Relaxed structures from a DFT study of a free-standing (001) film of 6 cation layers cut from polar orthorhombic (Pca21) Hf0.5Zr0.5O2; polar axis c, Hf and Zr in alternate planes, 1×2 cell, with 2 × (OH⁻ added on the positive face and H⁺ added on the negative face) per 53 Å² cell

They can include metastable forms, forms that only their symmetry keeps from distorting, and reference structures, such as a clean host or a free molecule. Many lattices were held, and may come from another functional. Learned potentials proposed many of the starting structures, and made any amorphous part.

A film (4 H, 12 Hf, 50 O and 12 Zr atoms), relaxed in r2SCAN+rVV10:
78
Lattice="5.0381 0 0 -0.0032 10.4978 0 0 0 30.5" pbc="T T F"
H 1.478 1.914 7.002
O 2.102 1.276 7.38
O 2.666 4.207 7.438
H 3.434 4.818 7.393
O 4.666 6.016 8.063
O 0.59 8.639 8.141
O 0.269 3.231 8.292
O 4.365 0.61 8.661
Zr 3.522 2.466 8.674
Hf 1.169 4.935 8.752
Hf 1.155 10.459 8.781
Zr 4.038 7.735 8.854
O 2.34 6.516 9.723
O 2.743 9.209 9.747
O 2.159 1.328 9.993
O 2.666 3.89 9.984
O 0.37 4.657 10.663
O 4.665 7.236 10.668
O 0.42 9.84 10.705
O 4.49 2.112 10.806
Hf 3.684 0.255 11.111
Zr 1.475 8.086 11.134
Hf 3.605 5.391 11.201
Zr 1.283 2.799 11.283
O 2.318 6.625 12.381
O 2.789 9.262 12.361
O 2.293 1.341 12.472
O 2.716 4.029 12.495
O 4.66 0.643 13.068
O 4.645 5.896 13.064
O 0.479 8.507 13.105
O 0.43 3.289 13.196
Zr 3.699 2.42 13.703
Hf 1.338 5.098 13.747
Zr 3.743 7.714 13.676
Hf 1.359 10.314 13.689
O 2.334 6.494 14.946
O 2.747 9.13 14.945
O 2.324 1.211 14.975
O 2.765 3.877 15.028
O 4.67 1.923 15.557
O 0.405 4.613 15.592
O 4.662 7.195 15.554
O 0.381 9.837 15.594
Hf 3.683 0.194 16.244
Zr 1.347 2.775 16.208
Hf 3.695 5.424 16.226
Zr 1.354 8.052 16.195
O 2.327 1.404 17.511
O 2.339 6.643 17.475
O 2.722 9.279 17.486
O 2.774 4.051 17.644
O 0.368 3.266 17.957
O 4.728 6.002 18.003
O 4.64 0.739 18.142
O 0.364 8.578 18.105
Hf 1.312 5.053 18.726
Zr 3.7 7.684 18.723
Hf 1.315 10.367 18.711
Zr 3.723 2.523 18.897
O 2.245 1.163 20.009
O 2.288 6.473 20.006
O 2.642 9.095 19.956
O 4.937 4.295 20.061
O 2.425 3.893 20.381
O 0.179 9.683 20.711
O 4.569 1.805 20.781
O 4.697 7.013 20.762
Hf 3.412 0.064 21.253
Hf 3.714 5.345 21.295
Zr 1.436 8.057 21.261
Zr 0.904 3.002 21.496
O 2.263 6.356 22.545
O 2.482 9.28 22.484
O 2.248 1.655 22.558
O 4.819 4.223 22.586
H 2.12 1.357 23.464
H 2.329 6.461 23.498

A film (4 H, 12 Hf, 50 O and 12 Zr atoms), relaxed in r2SCAN+rVV10:
78
Lattice="5.0381 0 0 -0.0032 10.4978 0 0 0 30.5" pbc="T T F"
H 3.53 4.599 6.982
O 2.922 3.961 7.383
O 2.376 6.764 7.448
H 1.624 7.397 7.411
O 0.451 8.628 8.077
O 4.523 0.765 8.161
O 4.816 5.861 8.298
O 0.715 3.232 8.666
Hf 1.566 5.087 8.702
Zr 3.917 7.553 8.73
Zr 3.925 2.588 8.754
Hf 1.043 10.339 8.915
O 2.317 1.307 9.751
O 2.718 9.168 9.751
O 2.915 3.973 9.997
O 2.406 6.496 9.991
O 4.612 1.977 10.734
O 4.671 7.279 10.694
O 0.352 9.852 10.677
O 0.557 4.734 10.789
Zr 1.372 2.881 11.114
Hf 3.579 0.219 11.153
Zr 1.452 7.999 11.216
Hf 3.776 5.431 11.299
O 2.261 1.358 12.375
O 2.735 9.271 12.4
O 2.782 3.999 12.492
O 2.361 6.626 12.499
O 4.612 0.622 13.07
O 0.443 3.278 13.124
O 0.453 8.523 13.127
O 4.685 5.921 13.168
Zr 3.723 2.434 13.679
Hf 1.386 5.053 13.738
Hf 1.324 10.338 13.706
Zr 3.733 7.726 13.752
O 2.326 1.224 14.947
O 2.774 3.871 15.032
O 2.323 6.48 15.002
O 2.724 9.143 14.97
O 4.68 1.92 15.544
O 0.405 4.597 15.585
O 4.641 7.216 15.623
O 0.37 9.839 15.604
Hf 3.675 0.205 16.244
Zr 1.348 2.777 16.211
Hf 3.706 5.417 16.248
Zr 1.357 8.046 16.23
O 2.329 1.403 17.507
O 2.342 6.641 17.512
O 2.728 9.283 17.501
O 2.779 4.049 17.657
O 0.373 3.27 17.965
O 4.735 5.998 18.027
O 4.645 0.745 18.145
O 0.373 8.579 18.133
Hf 1.322 5.054 18.747
Zr 3.705 7.684 18.742
Hf 1.32 10.371 18.721
Zr 3.733 2.525 18.909
O 2.255 1.166 20.012
O 2.294 6.475 20.03
O 2.646 9.097 19.971
O 4.94 4.292 20.077
O 2.429 3.895 20.399
O 0.184 9.688 20.73
O 4.575 1.807 20.793
O 4.703 7.015 20.78
Hf 3.416 0.067 21.265
Hf 3.719 5.349 21.313
Zr 1.441 8.061 21.278
Zr 0.907 3.006 21.513
O 2.487 9.286 22.499
O 2.249 1.649 22.569
O 4.824 4.225 22.603
O 2.268 6.357 22.562
H 2.096 1.317 23.458
H 2.319 6.447 23.518

A film (4 H, 12 Hf, 50 O and 12 Zr atoms), relaxed in r2SCAN+rVV10:
78
Lattice="5.0381 0 0 -0.0032 10.4978 0 0 0 30.5" pbc="T T F"
H 1.475 1.912 7.017
O 2.099 1.276 7.398
H 3.427 4.82 7.408
O 2.66 4.209 7.454
O 4.66 6.019 8.079
O 0.588 8.642 8.166
O 0.263 3.233 8.306
O 4.361 0.612 8.686
Zr 3.516 2.469 8.692
Hf 1.162 4.937 8.767
Hf 1.151 10.463 8.804
Zr 4.034 7.738 8.872
O 2.336 6.518 9.743
O 2.742 9.214 9.77
O 2.154 1.335 10.01
O 2.658 3.893 10.001
O 0.36 4.658 10.675
O 4.661 7.24 10.685
O 0.422 9.847 10.732
O 4.485 2.118 10.827
Hf 3.68 0.26 11.131
Hf 3.598 5.395 11.216
Zr 1.474 8.088 11.155
Zr 1.276 2.805 11.303
O 2.315 6.626 12.406
O 2.796 9.262 12.387
O 2.292 1.349 12.481
O 2.702 4.039 12.51
O 4.658 0.654 13.095
O 4.645 5.893 13.074
O 0.484 8.503 13.112
O 0.423 3.298 13.227
Zr 3.683 2.436 13.72
Zr 3.756 7.706 13.693
Hf 1.356 10.317 13.699
Hf 1.333 5.1 13.78
O 2.312 1.227 14.978
O 2.739 3.883 15.029
O 2.353 6.484 14.968
O 2.773 9.128 14.991
O 4.695 7.165 15.547
O 4.643 1.955 15.595
O 0.395 9.837 15.557
O 0.392 4.613 15.675
Hf 3.7 0.174 16.225
Zr 1.343 2.789 16.238
Zr 1.365 8.032 16.203
Hf 3.675 5.453 16.285
O 2.349 1.394 17.47
O 2.331 6.655 17.519
O 2.738 4.036 17.556
O 2.765 9.298 17.644
O 0.362 8.516 17.947
O 4.738 0.757 17.99
O 0.392 3.321 18.183
O 4.656 5.992 18.187
Zr 3.692 2.434 18.724
Hf 1.281 10.281 18.735
Hf 1.33 5.11 18.768
Zr 3.736 7.796 18.92
O 2.307 1.218 19.932
O 2.308 6.41 20.008
O 2.684 3.824 20.068
O 4.901 9.547 20.074
O 2.403 9.17 20.435
O 4.727 1.746 20.737
O 0.237 4.468 20.842
O 4.599 7.055 20.788
Zr 1.451 2.622 21.264
Hf 3.487 5.357 21.255
Hf 3.637 0.154 21.392
Zr 0.877 8.308 21.531
O 2.357 1.303 22.479
O 2.256 6.9 22.541
O 4.792 9.496 22.614
O 2.616 4.064 22.677
H 3.048 3.415 23.243
H 2.213 6.712 23.483
